Relaxed surfaces of Ir2SnSTe2 (P21)

Miller indices refer to the conventional cell with roughly a = 6.2 Å, b = 6.2 Å, c = 6.2 Å, beta = 90.3°. A slab's termination, or an adsorbate's site, needn't be the most stable one. Unless it was free, the lattice is the bulk crystal's, which may come from another functional.

A (001) slab with C added as an adsorbate (1 C, 8 Ir, 4 S, 4 Sn and 8 Te atoms), relaxed in RPBE with the first 16 atoms held:
25
Lattice="6.3476 0 0 0 6.3676 0 0 0 25.5141" pbc="T T F"
Te 4.153 5.392 5.812
S 0.924 3.962 6.162
Ir 3.099 3.223 6.78
Ir 0.075 6.115 6.865
Te 2.421 0.797 7.407
Sn 5.594 2.36 7.445
Te 5.491 5.528 9.12
Sn 2.331 3.973 9.22
Ir 3.197 0.117 9.893
Ir 6.239 3.208 10.011
Te 0.781 0.867 10.719
S 3.908 2.481 10.654
Te 3.955 5.63 12.295
S 0.734 4.016 12.36
Ir 3.066 3.289 13.004
Ir 0.023 0.012 13.122
Sn 5.509 2.49 13.752
Te 2.341 0.952 13.914
Sn 2.485 3.927 15.596
Te 5.728 5.544 15.61
Ir 0.01 3.108 16.21
Ir 3.384 0.055 16.657
S 4.174 2.386 16.841
Te 0.918 0.929 17.341
C 3.626 5.591 18.144

A (001) slab with C added as an adsorbate (1 C, 8 Ir, 4 S, 4 Sn and 8 Te atoms), relaxed in RPBE with the first 16 atoms held:
25
Lattice="6.3476 0 0 0 6.3676 0 0 0 25.5141" pbc="T T F"
Te 4.153 5.392 5.812
S 0.924 3.962 6.162
Ir 3.099 3.223 6.78
Ir 0.075 6.115 6.865
Te 2.421 0.797 7.407
Sn 5.594 2.36 7.445
Te 5.491 5.528 9.12
Sn 2.331 3.973 9.22
Ir 3.197 0.117 9.893
Ir 6.239 3.208 10.011
Te 0.781 0.867 10.719
S 3.908 2.481 10.654
Te 3.955 5.63 12.295
S 0.734 4.016 12.36
Ir 3.066 3.289 13.004
Ir 0.023 0.012 13.122
Sn 5.499 2.51 13.748
Te 2.323 0.941 13.909
Sn 2.626 4.081 15.631
Te 5.618 5.757 15.61
Ir 3.225 0.328 16.222
Ir 6.247 3.291 16.221
C 4.372 2.843 16.669
Te 0.946 1.126 17.28
S 3.862 1.842 17.964

A (001) slab with C added as an adsorbate (1 C, 8 Ir, 4 S, 4 Sn and 8 Te atoms), relaxed in RPBE with the first 16 atoms held:
25
Lattice="6.3476 0 0 0 6.3676 0 0 0 25.5141" pbc="T T F"
Te 4.153 5.392 5.812
S 0.924 3.962 6.162
Ir 3.099 3.223 6.78
Ir 0.075 6.115 6.865
Te 2.421 0.797 7.407
Sn 5.594 2.36 7.445
Te 5.491 5.528 9.12
Sn 2.331 3.973 9.22
Ir 3.197 0.117 9.893
Ir 6.239 3.208 10.011
Te 0.781 0.867 10.719
S 3.908 2.481 10.654
Te 3.955 5.63 12.295
S 0.734 4.016 12.36
Ir 3.066 3.289 13.004
Ir 0.023 0.012 13.122
Sn 5.503 2.513 13.84
Te 2.308 0.975 13.892
Sn 2.471 4.198 15.509
Te 5.721 5.64 15.643
Ir 3.437 0.532 16.147
Ir 6.302 3.234 16.3
C 3.154 2.556 16.887
S 4.673 2.137 17.541
Te 1.414 1.487 17.578

A (001) slab with C added as an adsorbate (1 C, 8 Ir, 4 S, 4 Sn and 8 Te atoms), relaxed in RPBE with the first 16 atoms held:
25
Lattice="6.3476 0 0 0 6.3676 0 0 0 25.5141" pbc="T T F"
Te 4.153 5.392 5.812
S 0.924 3.962 6.162
Ir 3.099 3.223 6.78
Ir 0.075 6.115 6.865
Te 2.421 0.797 7.407
Sn 5.594 2.36 7.445
Te 5.491 5.528 9.12
Sn 2.331 3.973 9.22
Ir 3.197 0.117 9.893
Ir 6.239 3.208 10.011
Te 0.781 0.867 10.719
S 3.908 2.481 10.654
Te 3.955 5.63 12.295
S 0.734 4.016 12.36
Ir 3.066 3.289 13.004
Ir 0.023 0.012 13.122
Sn 5.502 2.534 13.766
Te 2.334 0.973 13.916
Sn 2.553 4.093 15.574
Te 5.647 5.71 15.612
Ir 3.303 0.288 16.188
Ir 0.063 3.282 16.644
S 4.132 2.439 16.874
Te 1.06 0.867 17.384
C 0.634 4.16 18.021

A (001) slab with C added as an adsorbate (1 C, 8 Ir, 4 S, 4 Sn and 8 Te atoms), relaxed in RPBE with the first 16 atoms held:
25
Lattice="6.3476 0 0 0 6.3676 0 0 0 25.5141" pbc="T T F"
Te 4.153 5.392 5.812
S 0.924 3.962 6.162
Ir 3.099 3.223 6.78
Ir 0.075 6.115 6.865
Te 2.421 0.797 7.407
Sn 5.594 2.36 7.445
Te 5.491 5.528 9.12
Sn 2.331 3.973 9.22
Ir 3.197 0.117 9.893
Ir 6.239 3.208 10.011
Te 0.781 0.867 10.719
S 3.908 2.481 10.654
Te 3.955 5.63 12.295
S 0.734 4.016 12.36
Ir 3.066 3.289 13.004
Ir 0.023 0.012 13.122
Sn 5.481 2.507 13.723
Te 2.353 0.928 13.961
Sn 2.628 4 15.56
Te 5.744 5.795 15.614
Ir 3.312 0.107 16.277
Ir 5.619 3.344 16.316
C 1.022 2.758 16.554
S 4.108 2.02 17.285
Te 1.222 0.884 17.616

A (001) slab with C added as an adsorbate (1 C, 8 Ir, 4 S, 4 Sn and 8 Te atoms), relaxed in RPBE with the first 16 atoms held:
25
Lattice="6.3476 0 0 0 6.3676 0 0 0 25.5141" pbc="T T F"
Te 4.153 5.392 5.812
S 0.924 3.962 6.162
Ir 3.099 3.223 6.78
Ir 0.075 6.115 6.865
Te 2.421 0.797 7.407
Sn 5.594 2.36 7.445
Te 5.491 5.528 9.12
Sn 2.331 3.973 9.22
Ir 3.197 0.117 9.893
Ir 6.239 3.208 10.011
Te 0.781 0.867 10.719
S 3.908 2.481 10.654
Te 3.955 5.63 12.295
S 0.734 4.016 12.36
Ir 3.066 3.289 13.004
Ir 0.023 0.012 13.122
Sn 5.527 2.528 13.836
Te 2.329 0.955 13.904
Sn 2.299 4.184 15.425
Te 5.564 5.699 15.587
Ir 3.197 0.319 16.291
Ir 6.329 3.296 16.313
C 3.909 1.712 17.239
Te 0.868 1.019 17.317
S 4.404 3.148 17.81

A (001) slab (8 Ir, 4 S, 4 Sn and 8 Te atoms), relaxed in RPBE with the first 16 atoms held:
24
Lattice="6.3476 0 0 0 6.3676 0 0 0 25.5141" pbc="T T F"
Te 4.153 5.392 5.812
S 0.924 3.962 6.162
Ir 3.099 3.223 6.78
Ir 0.075 6.115 6.865
Te 2.421 0.797 7.407
Sn 5.594 2.36 7.445
Te 5.491 5.528 9.12
Sn 2.331 3.973 9.22
Ir 3.197 0.117 9.893
Ir 6.239 3.208 10.011
Te 0.781 0.867 10.719
S 3.908 2.481 10.654
Te 3.955 5.63 12.295
S 0.734 4.016 12.36
Ir 3.066 3.289 13.004
Ir 0.023 0.012 13.122
Sn 5.505 2.524 13.795
Te 2.318 0.967 13.894
Sn 2.42 4.125 15.567
Te 5.593 5.694 15.606
Ir 3.244 0.369 16.149
Ir 6.271 3.267 16.234
S 4.096 2.525 16.848
Te 0.977 1.098 17.202
